Relaxed structures: I41/amd TbPO4(100) on Fd-3m Ge(111)

2 cells of TbPO4(100) on 6 of Ge(111), with [010] along [1-21]; the film is strained by +0.7% and −0.6% in the plane and +0.4% along its normal. The learned potential PET-MAD placed the film on the substrate, for up to three pairs of terminations. DFT then relaxed up to 6 Å on each side of the interface, with the rest of the substrate held and the rest of the film rigid, and the same atoms of each slab alone.

The interface (84 Ge, 6 H, 96 O, 24 P and 24 Tb atoms), relaxed in r2SCAN+rVV10:
234
Lattice="0 6.9296 0 -12.0024 0 0 0 0 57.6" pbc="T T F"
H -9.992 1.156 7.024
H -5.991 1.156 7.024
H -1.99 1.156 7.024
H -11.992 4.621 7.024
H -7.991 4.621 7.024
H -3.99 4.621 7.024
Ge -9.993 1.157 8.566
Ge -5.992 1.157 8.566
Ge -1.992 1.157 8.566
Ge -11.994 4.622 8.566
Ge -7.993 4.622 8.566
Ge -3.992 4.622 8.566
Ge -11.994 2.312 9.345
Ge -7.994 2.312 9.345
Ge -3.993 2.312 9.345
Ge -9.994 5.776 9.345
Ge -5.993 5.776 9.345
Ge -1.992 5.776 9.345
Ge -11.995 2.311 11.79
Ge -7.994 2.311 11.79
Ge -3.993 2.311 11.79
Ge -9.994 5.775 11.79
Ge -5.994 5.775 11.79
Ge -1.993 5.775 11.79
Ge -11.995 0.001 12.612
Ge -7.995 0.001 12.612
Ge -3.994 0.001 12.612
Ge -9.995 3.465 12.612
Ge -5.994 3.465 12.612
Ge -1.994 3.465 12.612
Ge -8.002 0 15.061
Ge -4.001 0 15.061
Ge 0 0 15.061
Ge -10.002 3.465 15.061
Ge -6.001 3.465 15.061
Ge -2 3.465 15.061
Ge -10.002 1.155 15.878
Ge -6.001 1.155 15.878
Ge -2 1.155 15.878
Ge -8.002 4.62 15.878
Ge -4.001 4.62 15.878
Ge 0 4.62 15.878
Ge -10.002 1.155 18.328
Ge -6.001 1.155 18.328
Ge -2 1.155 18.328
Ge -8.002 4.62 18.328
Ge -4.001 4.62 18.328
Ge 0 4.62 18.328
Ge -8.002 2.31 19.144
Ge -4.001 2.31 19.144
Ge 0 2.31 19.144
Ge -10.002 5.775 19.144
Ge -6.001 5.775 19.144
Ge -2 5.775 19.144
Ge -8.002 2.31 21.594
Ge -4.001 2.31 21.594
Ge 0 2.31 21.594
Ge -10.002 5.775 21.594
Ge -6.001 5.775 21.594
Ge -2 5.775 21.594
Ge -8.002 0 22.411
Ge -4.001 0 22.411
Ge 0 0 22.411
Ge -10.002 3.465 22.411
Ge -6.001 3.465 22.411
Ge -2 3.465 22.411
Ge -11.988 0.004 24.875
Ge -9.998 3.43 24.863
Ge -5.995 3.463 24.867
Ge -2.007 3.466 24.875
Ge -8.006 6.928 24.867
Ge -3.997 6.896 24.859
Ge -5.989 1.138 25.631
Ge -2.007 1.143 25.645
Ge -11.988 4.608 25.643
Ge -8.006 4.609 25.642
Ge -9.991 1.145 25.747
Ge -4.008 4.611 25.736
Ge -6.047 1.087 28.084
Ge -1.952 1.069 28.105
Ge -7.967 4.532 28.101
Ge -0.049 4.536 28.102
Ge -9.959 1.245 28.245
Ge -4.027 4.701 28.235
Ge -4.002 2.284 28.768
Ge -10.006 5.754 28.769
Ge -0.058 2.276 28.998
Ge -1.938 5.74 29.005
Ge -6.098 5.774 29.045
Ge -7.889 2.305 29.1
O -4.212 2.367 30.778
O -9.824 5.831 30.783
O -10.148 2.542 31.012
O -3.891 6.006 31.006
O -11.749 0.175 31.943
O -2.291 3.64 31.943
O -2.252 1.239 32.003
P -3.223 2.424 31.997
O -11.787 4.704 32.004
P -10.817 5.889 31.999
Tb -6.266 2.443 32.107
Tb -0.173 2.443 32.065
Tb -7.777 5.908 32.113
Tb -1.866 5.907 32.065
O -5.798 0.196 32.249
O -8.291 1.237 32.213
P -9.233 2.468 32.203
O -5.753 4.704 32.196
P -4.808 5.933 32.196
O -8.246 3.662 32.261
O -4.182 2.442 33.201
O -9.86 5.907 33.205
O -10.211 2.444 33.402
O -3.835 5.909 33.398
O -0.82 2.453 34.333
O -1.219 5.918 34.333
O -6.788 2.441 34.352
O -7.253 5.907 34.352
Tb -4.762 2.449 35.543
P -1.764 2.453 35.547
Tb -9.28 5.914 35.544
P -0.276 5.916 35.547
O -11.318 0.194 35.555
O -5.329 0.194 35.558
O -8.713 1.238 35.56
O -2.724 1.245 35.553
P -7.761 2.449 35.553
Tb -10.773 2.451 35.581
O -8.714 3.66 35.554
O -2.726 3.659 35.55
O -11.317 4.709 35.55
O -5.327 4.702 35.558
P -6.28 5.912 35.554
Tb -3.268 5.916 35.579
O -6.807 2.458 36.759
O -0.806 2.458 36.759
O -7.235 5.915 36.76
O -1.233 5.915 36.76
O -10.235 2.455 37.813
O -4.234 2.455 37.813
O -9.807 5.918 37.812
O -3.806 5.918 37.812
O -11.736 0.191 39.012
O -5.735 0.191 39.012
O -8.306 1.25 39.012
O -2.305 1.25 39.012
P -9.269 2.453 39.014
Tb -6.27 2.454 39.014
P -3.268 2.453 39.014
Tb -0.269 2.454 39.014
O -8.308 3.657 39.016
O -2.306 3.657 39.016
O -11.736 4.716 39.016
O -5.735 4.716 39.016
P -10.773 5.919 39.013
Tb -7.771 5.919 39.014
P -4.772 5.919 39.013
Tb -1.77 5.919 39.014
O -10.235 2.45 40.215
O -4.234 2.45 40.215
O -9.808 5.923 40.215
O -3.806 5.923 40.215
O -6.806 2.453 41.268
O -0.805 2.453 41.268
O -7.235 5.92 41.269
O -1.234 5.92 41.269
O -11.308 0.192 42.472
O -5.307 0.192 42.472
O -8.735 1.251 42.472
O -2.734 1.251 42.472
Tb -10.772 2.454 42.47
P -7.772 2.454 42.469
Tb -4.771 2.454 42.47
P -1.771 2.454 42.469
O -8.736 3.656 42.468
O -2.735 3.656 42.468
O -11.307 4.715 42.468
O -5.306 4.715 42.468
Tb -9.271 5.919 42.469
P -6.269 5.918 42.47
Tb -3.269 5.919 42.469
P -0.268 5.918 42.47
O -6.807 2.458 43.671
O -0.806 2.458 43.671
O -7.235 5.915 43.671
O -1.233 5.915 43.671
O -10.235 2.455 44.725
O -4.234 2.455 44.725
O -9.807 5.918 44.724
O -3.806 5.918 44.724
O -11.718 0.199 45.916
O -5.716 0.199 45.916
O -8.325 1.244 45.918
O -2.324 1.244 45.918
P -9.278 2.453 45.927
Tb -6.287 2.455 45.925
P -3.277 2.453 45.927
Tb -0.286 2.455 45.925
O -8.327 3.664 45.922
O -2.326 3.664 45.922
O -11.717 4.709 45.92
O -5.716 4.709 45.92
P -10.765 5.919 45.926
Tb -7.754 5.919 45.926
P -4.764 5.919 45.926
Tb -1.753 5.919 45.926
O -10.246 2.451 47.13
O -4.244 2.451 47.13
O -9.799 5.922 47.129
O -3.798 5.922 47.129
O -6.901 2.452 48.143
O -0.9 2.452 48.143
O -7.141 5.92 48.142
O -1.14 5.92 48.142
Tb -10.868 2.454 49.313
Tb -4.867 2.454 49.313
Tb -9.177 5.919 49.311
Tb -3.176 5.919 49.311
O -11.251 0.182 49.446
O -5.249 0.182 49.446
O -8.794 1.261 49.444
O -2.793 1.261 49.444
P -7.795 2.454 49.431
P -1.794 2.454 49.431
O -8.794 3.646 49.442
O -2.793 3.646 49.442
O -11.249 4.727 49.443
O -5.248 4.727 49.443
P -6.248 5.919 49.431
P -0.246 5.919 49.431
O -6.785 2.455 50.552
O -0.784 2.455 50.552
O -7.259 5.917 50.552
O -1.258 5.917 50.552

The strained slab of I41/amd TbPO4(100) alone (96 O, 24 P and 24 Tb atoms), relaxed in r2SCAN+rVV10:
144
Lattice="0 6.9296 0 -12.0024 0 0 0 0 33.6" pbc="T T F"
O -10.255 2.468 6.97
O -4.254 2.468 6.97
O -9.785 5.933 6.97
O -3.784 5.934 6.97
O -11.79 0.196 8.082
O -5.788 0.197 8.082
O -8.251 1.276 8.082
O -2.25 1.275 8.082
P -9.25 2.468 8.096
P -3.248 2.468 8.096
O -8.251 3.661 8.083
O -2.249 3.661 8.083
O -11.79 4.74 8.083
O -5.788 4.74 8.083
P -10.791 5.933 8.096
P -4.79 5.933 8.096
Tb -6.182 2.468 8.209
Tb -0.181 2.468 8.209
Tb -7.857 5.933 8.209
Tb -1.855 5.933 8.209
O -10.137 2.467 9.386
O -4.135 2.467 9.386
O -9.903 5.934 9.386
O -3.902 5.934 9.386
O -6.796 2.468 10.405
O -0.795 2.468 10.405
O -7.242 5.934 10.405
O -1.241 5.934 10.405
O -11.33 0.215 11.619
O -5.328 0.215 11.619
O -8.71 1.257 11.619
O -2.709 1.257 11.619
Tb -10.752 2.468 11.614
P -7.76 2.469 11.613
Tb -4.751 2.468 11.614
P -1.759 2.469 11.613
O -8.711 3.68 11.616
O -2.71 3.68 11.616
O -11.328 4.721 11.616
O -5.327 4.721 11.616
Tb -9.287 5.933 11.614
P -6.279 5.932 11.613
Tb -3.286 5.933 11.614
P -0.277 5.932 11.613
O -6.805 2.472 12.817
O -0.804 2.472 12.817
O -7.233 5.929 12.818
O -1.232 5.929 12.818
O -10.234 2.469 13.871
O -4.232 2.469 13.871
O -9.805 5.932 13.87
O -3.804 5.932 13.87
O -11.735 0.206 15.07
O -5.733 0.206 15.07
O -8.304 1.265 15.07
O -2.303 1.265 15.07
P -9.268 2.468 15.073
Tb -6.268 2.468 15.072
P -3.266 2.468 15.073
Tb -0.267 2.468 15.072
O -8.306 3.671 15.074
O -2.305 3.671 15.074
O -11.734 4.73 15.074
O -5.733 4.73 15.074
P -10.771 5.933 15.072
Tb -7.77 5.933 15.072
P -4.77 5.933 15.072
Tb -1.768 5.933 15.072
O -10.233 2.464 16.274
O -4.232 2.464 16.274
O -9.806 5.937 16.273
O -3.805 5.937 16.273
O -6.805 2.467 17.326
O -0.803 2.467 17.326
O -7.233 5.934 17.327
O -1.232 5.934 17.327
O -11.306 0.207 18.53
O -5.305 0.207 18.53
O -8.733 1.266 18.53
O -2.732 1.266 18.53
Tb -10.77 2.468 18.528
P -7.771 2.468 18.527
Tb -4.769 2.468 18.528
P -1.769 2.468 18.527
O -8.734 3.671 18.526
O -2.733 3.671 18.526
O -11.305 4.73 18.526
O -5.304 4.73 18.526
Tb -9.269 5.933 18.528
P -6.267 5.933 18.529
Tb -3.267 5.933 18.528
P -0.266 5.933 18.529
O -6.805 2.472 19.729
O -0.804 2.472 19.729
O -7.233 5.929 19.729
O -1.232 5.929 19.729
O -10.234 2.469 20.783
O -4.232 2.469 20.783
O -9.805 5.932 20.782
O -3.804 5.932 20.782
O -11.716 0.213 21.975
O -5.715 0.213 21.975
O -8.323 1.258 21.976
O -2.322 1.258 21.976
P -9.276 2.468 21.986
Tb -6.286 2.469 21.983
P -3.275 2.468 21.986
Tb -0.284 2.469 21.983
O -8.325 3.678 21.98
O -2.324 3.678 21.98
O -11.715 4.723 21.979
O -5.714 4.723 21.979
P -10.763 5.933 21.984
Tb -7.752 5.934 21.984
P -4.762 5.933 21.984
Tb -1.751 5.934 21.984
O -10.244 2.466 23.188
O -4.243 2.466 23.188
O -9.797 5.936 23.188
O -3.796 5.936 23.188
O -6.899 2.467 24.201
O -0.898 2.467 24.201
O -7.139 5.934 24.2
O -1.138 5.934 24.2
Tb -10.866 2.468 25.371
Tb -4.865 2.468 25.371
Tb -9.175 5.934 25.369
Tb -3.174 5.934 25.369
O -11.249 0.196 25.504
O -5.247 0.196 25.504
O -8.792 1.276 25.503
O -2.791 1.276 25.503
P -7.793 2.468 25.489
P -1.792 2.468 25.489
O -8.792 3.66 25.5
O -2.791 3.66 25.5
O -11.248 4.741 25.501
O -5.246 4.741 25.501
P -6.246 5.933 25.49
P -0.245 5.933 25.49
O -6.783 2.469 26.61
O -0.782 2.469 26.61
O -7.258 5.931 26.61
O -1.256 5.931 26.61
